Relaxed structures: Fm-3m Cu(111) on Pnma PtSi(011)

14 cells of Cu(111) on 2 of PtSi(011), with [2-1-1] along [11-1]; the film is strained by +3.1% and −2.2% in the plane and −0.1% along its normal. The learned potential PET-MAD placed the film on the substrate, for up to three pairs of terminations. DFT then relaxed up to 6 Å on each side of the interface, with the rest of the substrate held and the rest of the film rigid, and the same atoms of each slab alone.

The interface (Cu84Pt32Si32), relaxed in r2SCAN+rVV10:
148
Lattice="5.6106 6.9418 0 -5.6106 6.9418 0 0 0 35.84" pbc="T T F"
Si -0.97 3.049 6.539
Si -1.835 6.523 6.544
Si 3.775 6.523 6.544
Si -0.97 9.991 6.539
Pt -0.003 5.12 7.356
Pt -2.809 8.592 7.352
Pt 2.801 8.592 7.352
Pt -0.003 12.062 7.356
Pt -0.046 1.035 7.59
Pt -2.765 4.506 7.586
Pt 2.845 4.506 7.586
Pt -0.046 7.977 7.59
Si 1.015 3.086 8.317
Si -3.825 6.557 8.321
Si 1.785 6.558 8.321
Si 1.015 10.027 8.317
Si -1.032 4.788 9.471
Si -1.773 8.26 9.468
Si 3.838 8.26 9.468
Si -1.032 11.73 9.471
Pt -0.002 6.839 10.341
Pt -2.805 10.31 10.338
Pt 2.805 10.31 10.338
Pt -0.002 13.781 10.341
Pt 0.022 2.785 10.602
Pt -2.829 6.256 10.6
Pt 2.782 6.256 10.6
Pt 0.022 9.727 10.602
Si 0.995 4.842 11.476
Si -3.8 8.313 11.476
Si 1.81 8.313 11.476
Si 0.995 11.784 11.476
Si -1.794 3.134 12.534
Si -1.003 6.602 12.537
Si 4.603 6.598 12.536
Si -1.799 10.068 12.535
Pt -0.015 1.727 13.376
Pt -2.773 5.202 13.398
Pt 2.823 5.186 13.382
Pt -0.028 8.657 13.4
Pt 0.014 4.612 13.681
Pt -2.817 8.078 13.685
Pt 2.793 8.07 13.656
Pt 0.016 11.541 13.659
Si 1.764 3.189 14.544
Si -4.566 6.655 14.524
Si 1.034 6.665 14.546
Si 1.785 10.136 14.514
Si -0.974 1.487 15.623
Si 3.784 4.928 15.624
Si -1.77 4.975 15.665
Si -1.005 8.39 15.668
Pt 2.809 7.024 16.422
Pt -0.006 10.498 16.419
Pt 0.051 3.566 16.473
Pt -2.815 7.003 16.532
Pt 2.876 9.847 16.63
Pt -0.036 13.307 16.631
Pt 0.027 6.394 16.716
Pt -2.79 9.82 16.678
Si 0.911 1.493 17.436
Si -3.796 4.925 17.41
Si 1 8.527 17.414
Si 1.921 5.006 17.454
Cu -1.769 4.275 19.037
Cu -0.857 9.298 19.016
Cu -0.408 11.783 19.024
Cu 3.143 6.275 19.123
Cu -1.329 6.787 19.078
Cu 3.447 8.708 19.093
Cu -0.103 0.353 19.245
Cu 0.214 2.822 19.217
Cu -3.22 8.34 19.201
Cu 1.497 10.214 19.172
Cu 2.77 3.827 19.259
Cu 0.564 5.249 19.279
Cu -3.659 5.886 19.391
Cu 1.045 7.663 19.435
Cu -0.679 1.704 21.239
Cu 1.749 2.739 21.249
Cu 2.15 5.218 21.221
Cu 4.568 6.151 21.194
Cu -1.814 8.189 21.186
Cu 2.967 10.154 21.195
Cu -1.407 10.645 21.193
Cu 0.942 11.629 21.244
Cu -0.298 4.158 21.259
Cu -2.197 5.704 21.258
Cu 0.112 6.633 21.336
Cu -4.234 7.218 21.3
Cu 2.602 7.663 21.261
Cu 0.558 9.174 21.266
Cu 0.803 1.64 23.291
Cu -1.212 3.099 23.289
Cu 1.207 4.117 23.276
Cu -3.196 4.604 23.263
Cu 3.609 5.09 23.258
Cu -0.801 5.575 23.326
Cu 1.621 6.592 23.296
Cu -2.782 7.093 23.289
Cu 4.024 7.559 23.285
Cu -0.396 8.077 23.288
Cu 2.022 9.072 23.276
Cu -2.396 9.566 23.259
Cu 0.008 10.554 23.292
Cu 0.405 13.033 23.278
Cu -0.142 0.541 25.327
Cu 0.259 3.02 25.327
Cu 2.664 4.011 25.327
Cu -1.745 4.507 25.327
Cu 0.66 5.499 25.327
Cu -3.748 5.995 25.327
Cu 3.064 6.491 25.327
Cu -1.344 6.986 25.327
Cu 1.061 7.978 25.327
Cu -3.348 8.474 25.327
Cu 3.465 8.97 25.327
Cu -0.943 9.466 25.327
Cu 1.461 10.457 25.327
Cu -0.543 11.945 25.327
Cu -0.692 1.927 27.356
Cu 1.713 2.919 27.356
Cu -2.696 3.415 27.356
Cu -0.291 4.406 27.356
Cu 2.113 5.398 27.356
Cu -2.295 5.894 27.356
Cu 4.518 6.39 27.356
Cu 0.11 6.885 27.356
Cu -4.299 7.381 27.356
Cu 2.514 7.877 27.356
Cu -1.894 8.373 27.356
Cu 0.51 9.365 27.356
Cu -1.493 10.852 27.356
Cu 0.911 11.844 27.356
Cu 0.76 1.826 29.376
Cu -1.243 3.314 29.376
Cu 1.161 4.305 29.376
Cu -3.247 4.801 29.376
Cu 3.566 5.297 29.376
Cu -0.843 5.793 29.376
Cu 1.562 6.785 29.376
Cu -2.846 7.28 29.376
Cu 3.966 7.776 29.376
Cu -0.442 8.272 29.376
Cu 1.963 9.264 29.376
Cu -2.446 9.759 29.376
Cu -0.041 10.751 29.376
Cu 0.36 13.23 29.376

The strained slab of Fm-3m Cu(111) alone (Cu84), relaxed in r2SCAN+rVV10:
84
Lattice="5.6106 6.9418 0 -5.6106 6.9418 0 0 0 24" pbc="T T F"
Cu -0.088 0.319 6.895
Cu 0.313 2.798 6.895
Cu 2.717 3.79 6.895
Cu -1.691 4.286 6.895
Cu 0.714 5.277 6.895
Cu -3.695 5.773 6.895
Cu 3.118 6.269 6.895
Cu -1.29 6.765 6.895
Cu 1.114 7.756 6.895
Cu -3.294 8.252 6.895
Cu 3.519 8.748 6.895
Cu -0.889 9.244 6.895
Cu 1.515 10.236 6.895
Cu -0.489 11.723 6.895
Cu -0.644 1.703 8.924
Cu 1.76 2.695 8.924
Cu -0.244 4.183 8.924
Cu 2.161 5.174 8.924
Cu -2.248 5.67 8.924
Cu 4.565 6.166 8.924
Cu 0.157 6.662 8.924
Cu -4.251 7.158 8.924
Cu 2.561 7.654 8.924
Cu -1.847 8.149 8.924
Cu 0.558 9.141 8.924
Cu 2.962 10.133 8.924
Cu -1.446 10.629 8.924
Cu 0.958 11.62 8.924
Cu 0.803 1.612 10.964
Cu -1.201 3.1 10.964
Cu 1.204 4.091 10.964
Cu -3.204 4.587 10.964
Cu 3.608 5.083 10.964
Cu -0.8 5.579 10.964
Cu 1.605 6.571 10.964
Cu -2.804 7.066 10.964
Cu 4.009 7.562 10.964
Cu -0.399 8.058 10.964
Cu 2.005 9.05 10.964
Cu -2.403 9.546 10.964
Cu 0.002 10.537 10.964
Cu 0.402 13.017 10.964
Cu -0.139 0.518 13.012
Cu 0.262 2.997 13.012
Cu 2.666 3.989 13.012
Cu -1.742 4.485 13.012
Cu 0.662 5.477 13.012
Cu -3.746 5.972 13.012
Cu 3.067 6.468 13.012
Cu -1.341 6.964 13.012
Cu 1.063 7.956 13.012
Cu -3.345 8.452 13.012
Cu 3.468 8.947 13.012
Cu -0.941 9.443 13.012
Cu 1.464 10.435 13.012
Cu -0.54 11.923 13.012
Cu -0.689 1.905 15.041
Cu 1.715 2.896 15.041
Cu -2.693 3.392 15.041
Cu -0.288 4.384 15.041
Cu 2.116 5.376 15.041
Cu -2.292 5.871 15.041
Cu 4.521 6.367 15.041
Cu 0.112 6.863 15.041
Cu -4.296 7.359 15.041
Cu 2.517 7.855 15.041
Cu -1.891 8.351 15.041
Cu 0.513 9.342 15.041
Cu -1.491 10.83 15.041
Cu 0.914 11.822 15.041
Cu 0.763 1.804 17.061
Cu -1.241 3.291 17.061
Cu 1.164 4.283 17.061
Cu -3.244 4.779 17.061
Cu 3.568 5.274 17.061
Cu -0.84 5.77 17.061
Cu 1.565 6.762 17.061
Cu -2.844 7.258 17.061
Cu 3.969 7.754 17.061
Cu -0.439 8.25 17.061
Cu 1.965 9.241 17.061
Cu -2.443 9.737 17.061
Cu -0.038 10.729 17.061
Cu 0.362 13.208 17.061
